Relaxed surfaces of Ba3Ti3B2O12 (P-62m)

Miller indices refer to the conventional cell with roughly a = 8.7 Å, c = 3.9 Å. A slab's termination, or an adsorbate's site, needn't be the most stable one. Unless it was free, the lattice is the bulk crystal's, which may come from another functional.

A (10-11) slab (6 B, 9 Ba, 36 O and 9 Ti atoms), relaxed in r2SCAN with the first 24 atoms held:
60
Lattice="8.7997 0 0 4.3998 8.5218 0 0 0 26.0163" pbc="T T F"
O 2.321 2.56 11.295
Ba 5.244 2.56 11.295
O 3.816 6.79 11.311
O 8.216 6.852 11.28
O 5.762 5.585 11.914
B 4.4 5.685 11.864
O 7.639 0.763 12.195
Ti 7.769 5.01 12.202
O 3.622 4.68 12.366
O 9.616 4.677 12.368
Ba 6.178 8.328 12.673
Ti 2.061 3.414 13
O 7.168 3.414 13
Ba 10.578 7.021 13.328
O 3.622 2.147 13.634
O 9.616 2.15 13.633
Ti 7.769 1.817 13.799
O 7.639 6.064 13.806
B 4.4 1.142 14.137
O 5.762 1.242 14.087
O 3.816 0.037 14.69
O 2.321 4.267 14.706
Ba 5.244 4.267 14.706
O 12.615 8.497 14.721
O 5.983 3.477 8.102
O 3.698 2.505 8.587
B 4.652 3.505 8.614
O 9.587 2.917 8.803
O 12.148 7.421 8.866
Ti 7.711 3.128 8.966
Ba 5.939 6.476 9.231
O 4.358 4.584 9.407
O 7.175 1.651 9.673
Ti 2.154 1.775 9.684
Ba 10.731 5.31 9.805
O 0.909 0.427 10.009
O 3.582 0.447 10.267
O 7.618 4.375 10.263
Ti 12.136 8.448 10.259
B 8.796 7.953 10.698
O 10.164 8.014 10.683
O 5.678 7.05 14.946
B 4.364 7.331 15.134
Ti 7.603 6.881 15.603
O 7.589 2.439 15.745
O 3.574 6.357 15.679
O 9.519 6.473 15.93
Ba 2.291 1.807 16.289
O 7.092 5.167 16.43
Ti 10.794 5.3 16.516
Ba 6.273 0.1 16.848
Ti 7.809 3.652 17.02
O 6.997 7.771 17.033
O 4.26 3.908 17.166
O 9.619 3.877 17.271
O 4.561 1.637 17.731
B 5.017 2.898 17.718
Ba 5.164 6.089 18.049
O 11.329 6.183 17.953
O 6.354 3.209 18.177

A (10-10) slab (4 B, 6 Ba, 24 O and 6 Ti atoms), relaxed in r2SCAN:
40
Lattice="3.8139 0 0 0 8.7997 0 0 0 30.9725" pbc="T T F"
O 0 0.708 8.03
Ba 1.907 2.416 8.727
B 0 8.775 9.148
O 0 7.395 9.309
O 1.907 5.332 9.421
Ti 0 5.571 9.878
O 0 3.548 10.175
O 0 0.689 10.377
Ti 0 2.387 11.606
O 0 6.033 11.627
O 1.907 2.109 11.653
Ba 1.907 8.046 11.734
O 0 3.626 13.052
O 0 0.858 13.179
Ti 0 5.437 13.468
O 1.907 5.601 13.644
O 0 7.464 14.093
B 0 0.02 14.254
Ba 1.907 2.623 14.7
O 0 0.557 15.517
O 0 4.956 15.456
Ba 1.907 7.023 16.272
B 0 4.42 16.719
O 0 3.064 16.88
O 1.907 1.201 17.329
Ti 0 1.037 17.505
O 0 5.257 17.793
O 0 8.026 17.921
Ba 1.907 3.646 19.238
O 0 1.633 19.345
O 1.907 6.509 19.32
Ti 0 6.787 19.367
O 0 5.089 20.596
O 0 7.948 20.797
Ti 0 1.171 21.094
O 1.907 0.932 21.552
O 0 2.995 21.664
B 0 4.375 21.824
Ba 1.907 6.816 22.245
O 0 5.108 22.943

A (10-11) slab (6 B, 9 Ba, 36 O and 9 Ti atoms), relaxed in r2SCAN with the first 20 atoms held:
60
Lattice="8.7997 0 0 4.3998 8.5218 0 0 0 25.4788" pbc="T T F"
O 2.321 2.56 11.326
Ba 5.244 2.56 11.326
O 3.816 6.79 11.341
O 8.216 6.852 11.311
O 5.762 5.585 11.945
B 4.4 5.685 11.894
O 7.639 0.763 12.226
Ti 7.769 5.01 12.232
O 3.622 4.68 12.397
O 9.616 4.677 12.399
Ba 6.178 8.328 12.704
Ti 2.061 3.414 13.031
O 7.168 3.414 13.031
Ba 10.578 7.021 13.358
O 3.622 2.147 13.665
O 9.616 2.15 13.664
Ti 7.769 1.817 13.83
O 7.639 6.064 13.837
O 5.762 1.242 14.118
B 4.4 1.142 14.168
Ba 5.319 0.807 7.938
O 2.62 0.543 8.042
O 6.077 3.417 8.045
O 8.393 5.089 8.277
B 4.779 3.808 8.442
O 4.4 5.094 8.448
O 11.651 7.663 8.785
O 9.628 2.772 8.853
Ti 7.897 3.522 8.898
Ba 6.314 6.648 8.925
O 3.93 2.821 8.952
Ti 2.135 1.534 9.4
Ba 10.857 5.197 9.495
O 7.14 1.662 9.653
Ti 7.751 0.046 10.205
O 0.886 0.3 10.173
O 3.729 0.52 10.454
O 7.502 4.243 10.586
B 8.857 7.981 10.887
O 10.209 8.056 11.022
Ba 5.298 4.43 14.519
O 3.836 0.002 14.654
O 2.416 4.232 14.985
O 12.45 8.458 15.226
O 5.62 7.161 15.406
Ti 7.602 6.842 15.633
B 4.296 7.358 15.698
O 9.615 6.384 15.933
O 7.8 2.49 16.005
Ba 1.891 1.554 16.067
Ti 10.858 5.208 16.374
O 3.57 6.391 16.447
O 7.166 5.145 16.528
Ba 5.83 0.286 16.681
O 7.714 8.011 17.009
Ti 8.021 3.771 17.167
O 4.453 2.93 17.313
O 9.849 3.986 17.462
B 5.493 3.156 17.966
O 6.629 3.208 18.547

A (0001) slab (6 B, 9 Ba, 36 O and 9 Ti atoms), relaxed in r2SCAN with the first 20 atoms held:
60
Lattice="8.7997 0 0 -4.3998 7.6207 0 0 0 25.3346" pbc="T T F"
Ti 2.061 0 11.714
O 7.168 0 11.714
O 0.816 1.413 11.714
O 3.622 1.417 11.714
Ti -1.031 1.785 11.714
O 5.762 2.428 11.714
B 4.4 2.54 11.714
O -0.584 3.845 11.714
O 3.816 3.776 11.714
B 0 5.08 11.714
O 1.362 5.192 11.714
Ti 3.369 5.836 11.714
O -3.584 6.208 11.714
O -0.778 6.204 11.714
O 2.321 0 13.621
Ba 5.244 0 13.621
O -1.16 2.01 13.621
Ba 1.778 3.079 13.621
Ba -2.622 4.541 13.621
O 3.239 5.611 13.621
O 7.265 0 7.735
O 0.767 1.329 7.735
O -3.633 6.292 7.735
B 4.4 2.54 7.795
B 0 5.08 7.795
O 3.538 1.455 7.886
O 5.771 2.336 7.886
O -0.509 3.791 7.886
O 3.891 3.829 7.886
O 1.371 5.285 7.886
O -0.862 6.166 7.886
Ti 2.074 0 8.005
Ti -1.037 1.796 8.005
Ti 3.363 5.824 8.005
Ba 5.228 0 9.535
Ba 1.786 3.093 9.535
Ba -2.614 4.528 9.535
O 2.223 0 9.767
O -1.111 1.925 9.767
O 3.288 5.696 9.767
O 3.672 1.392 15.544
B 4.4 2.54 15.524
O 5.758 2.484 15.544
O 3.77 3.744 15.544
O -0.63 3.876 15.544
B 0 5.08 15.524
O 1.358 5.137 15.544
O -0.728 6.228 15.544
Ti 2.093 0 15.614
O 7.133 0 15.611
O 0.833 1.443 15.611
Ti -1.047 1.813 15.614
Ti 3.353 5.808 15.614
O -3.567 6.178 15.611
Ba 5.341 0 17.318
Ba 1.729 2.995 17.318
Ba -2.671 4.626 17.318
O 2.502 0 17.407
O -1.251 2.167 17.407
O 3.149 5.454 17.407

A (21-31) slab (10 B, 15 Ba, 60 O and 15 Ti atoms), relaxed in r2SCAN with the first 40 atoms held:
100
Lattice="9.5906 0 0 -1.0037 11.6021 0 0 0 28.3898" pbc="T T F"
O -0.201 10.399 12.028
O 0.246 4.593 12.07
O 3.053 8.405 12.17
O 7.438 8.539 12.287
Ba -0.131 1.761 12.405
O 2.727 5.624 12.413
O 2.497 2.927 12.497
Ba 5.423 4.041 12.452
B 8.587 4.928 12.51
O 5.298 6.743 12.596
O 6.815 11.238 12.764
Ti 6.125 0.434 12.965
O 4.283 1.458 13.005
B 3.033 1.94 13.276
Ti 3.604 7.052 13.359
Ti 7.958 9.936 13.504
O 8.051 4.291 13.594
Ba 2.046 10.301 13.822
O 6.764 1.94 13.979
O -0.201 8.538 14.164
O 2.319 1.435 14.327
O 1.763 7.232 14.368
O 4.569 11.044 14.469
O -0.636 11.178 14.585
Ba 1.386 4.4 14.704
O 4.244 8.263 14.712
O 4.014 5.565 14.796
Ba 6.939 6.679 14.751
B 0.513 7.567 14.808
O 6.815 9.382 14.895
O 9.335 2.274 15.062
Ti 7.641 3.072 15.264
O 5.8 4.097 15.303
B 4.55 4.579 15.575
Ti 5.121 9.691 15.658
Ti 0.888 0.973 15.802
O -0.023 6.93 15.893
Ba 4.566 1.338 16.12
O 8.281 4.578 16.278
O 1.316 11.177 16.463
O 3.578 5.807 8.047
O 0.406 7.326 8.124
O 8.75 9.394 8.495
Ti 2.182 6.934 8.643
B -0.671 8.105 8.731
O 5.938 3.27 8.918
Ti 4.819 4.831 9.081
Ba 8.741 4.748 9.248
O 2.842 8.44 9.342
O 8 2.223 9.664
O 8.163 7.406 9.695
B 6.689 2.441 9.859
Ba 7.319 10.85 9.868
O 1.267 3.221 10.026
O 5.92 5.848 9.991
O 1.579 5.921 9.993
Ba 3.499 1.448 10.068
O 3.797 4.094 10.338
O 1.139 0.403 10.369
O 5.387 8.653 10.454
Ti 3.659 9.385 10.807
O 1.9 10.47 10.91
O 6.032 1.963 10.967
B 0.607 10.941 11.045
Ti 2.019 4.381 11.089
Ti 6.496 7.377 11.161
O 4.38 10.953 11.534
Ba 0.437 7.684 11.616
O 7.859 5.884 11.878
O 3.786 3.976 16.543
O 3.375 10.019 16.662
O 7.056 2.188 16.854
O 1.845 2.101 16.952
Ba 8.563 9.263 16.988
O 5.716 8.443 17.083
B 2.098 10.259 17.13
O 5.816 11.003 17.151
O 9.34 0.351 17.263
O 1.216 4.865 17.427
Ba 2.69 7.057 17.427
Ti -0.492 5.797 17.617
O 7.151 6.639 17.574
Ti 7.611 0.846 17.888
B 6.035 7.382 17.923
Ti 2.541 3.725 18.113
O 1.69 9.636 18.261
O 0.109 7.191 18.448
Ba 5.893 4.357 18.456
O 4.069 2.177 18.719
O 3.423 4.932 18.963
O 5.213 7.123 18.955
Ba 1.761 0.504 19.122
O 8.495 4.578 19.146
O 6.125 1.018 19.163
Ba 4.434 9.825 19.164
B 4.748 1.168 19.389
O 8.686 1.613 19.534
O 1.45 3.089 19.698
Ti -0.276 3.209 19.872
O 4.108 0.212 20.108

A (0001) slab (12 B, 18 Ba, 72 O and 18 Ti atoms), relaxed in r2SCAN:
120
Lattice="8.7997 0 0 0 15.2415 0 0 0 27.2416" pbc="T T F"
Ba 1.696 12.27 7.937
O 7.924 12.857 7.882
Ba 5.041 0.008 8.016
O 3.517 10.183 7.964
Ba 6.202 10.671 7.994
O 2.489 14.785 7.956
O 5.839 2.366 9.293
O 5.684 12.855 9.267
O 2.901 7.64 9.535
O 8.019 8.919 9.507
O 7.169 15.23 9.474
O 0.717 1.31 9.587
B 4.487 2.604 9.581
O 5.237 6.306 9.627
Ti 3.409 9.449 9.574
Ti 7.744 13.423 9.57
Ti 2.012 15.236 9.629
O 3.672 1.485 9.673
O 5.299 9.019 9.675
B 8.754 10.076 9.744
B 0.053 5.059 9.795
O 1.423 5.262 9.808
O 1.334 10.093 9.766
O 0.793 13.757 9.849
Ti 7.721 1.851 9.886
O 8.335 3.77 9.859
O 4.004 3.85 9.874
B 4.437 12.714 9.855
Ti 3.413 5.871 9.952
O 7.985 6.125 9.959
Ti 6.536 7.573 10.018
O 8.064 11.246 9.989
O 3.687 13.833 10.062
O 3.978 11.483 10.217
Ba 1.828 3.044 11.43
Ba 0.964 7.603 11.48
O 7.459 1.869 11.586
Ba 6.162 4.597 11.575
O 2.314 0.169 11.656
O 3.369 5.817 11.676
O 6.593 7.655 11.748
O 3.208 9.514 11.737
Ba 1.817 12.091 11.732
O 7.307 13.289 11.661
Ba 5.185 0.083 11.771
Ba 6.089 10.65 11.829
Ti 1.999 0.018 13.412
O 1.312 5.178 13.377
Ti 7.676 13.461 13.422
O 0.737 13.869 13.44
O 0.741 1.425 13.511
O 5.718 2.479 13.543
O 8.152 3.833 13.531
B 8.749 5.078 13.525
O 7.977 9.079 13.543
Ti 3.305 9.399 13.505
O 7.079 0 13.604
B 4.35 2.585 13.625
O 3.765 3.832 13.621
O 2.68 7.62 13.637
B 8.749 10.205 13.617
O 8.165 11.452 13.621
O 3.569 13.824 13.58
O 3.577 1.458 13.698
Ti 7.705 1.778 13.736
O 7.968 6.203 13.661
O 5.141 9.045 13.731
O 1.318 10.1 13.699
O 3.752 11.453 13.71
B 4.35 12.699 13.717
Ti 3.276 5.84 13.819
O 5.137 6.248 13.802
Ti 6.399 7.639 13.83
O 5.712 12.798 13.864
Ba 1.689 3.029 15.413
O 2.193 0.034 15.494
O 7.608 1.893 15.505
Ba 6.217 4.471 15.51
Ba 0.785 7.704 15.47
O 2.908 5.668 15.58
O 6.714 7.79 15.585
O 7.769 13.437 15.566
O 3.059 9.49 15.656
Ba 1.762 12.218 15.666
Ba 6.228 10.665 15.811
Ba 5.363 15.224 15.762
O 8.378 3.862 17.024
O 8.087 6.212 17.18
Ti 2.136 15.194 17.223
O 3.664 3.626 17.253
Ti 7.813 13.492 17.29
O 3.585 13.746 17.283
B 0.037 5.093 17.387
O 5.193 6.136 17.392
Ti 3.321 9.471 17.356
O 3.935 11.39 17.382
O 8.403 11.471 17.368
B 4.453 12.68 17.447
O 5.823 12.882 17.433
B 4.354 2.455 17.498
O 5.733 2.472 17.476
O 0.899 1.399 17.567
Ti 6.412 7.615 17.612
O 8.072 9.105 17.568
O 0.837 13.926 17.614
O 7.3 0.02 17.707
O 3.619 1.298 17.734
Ti 7.809 1.829 17.668
Ti 3.345 5.803 17.671
O 5.116 8.931 17.654
B 0.087 10.225 17.66
O 2.769 7.609 17.767
O 1.439 9.987 17.948
O 1.284 5.234 17.975
Ba 1.802 3.05 19.248
Ba 0.641 7.629 19.225
O 7.917 2.562 19.277
Ba 6.096 4.65 19.305
O 6.889 7.164 19.285
O 3.525 5.236 19.359
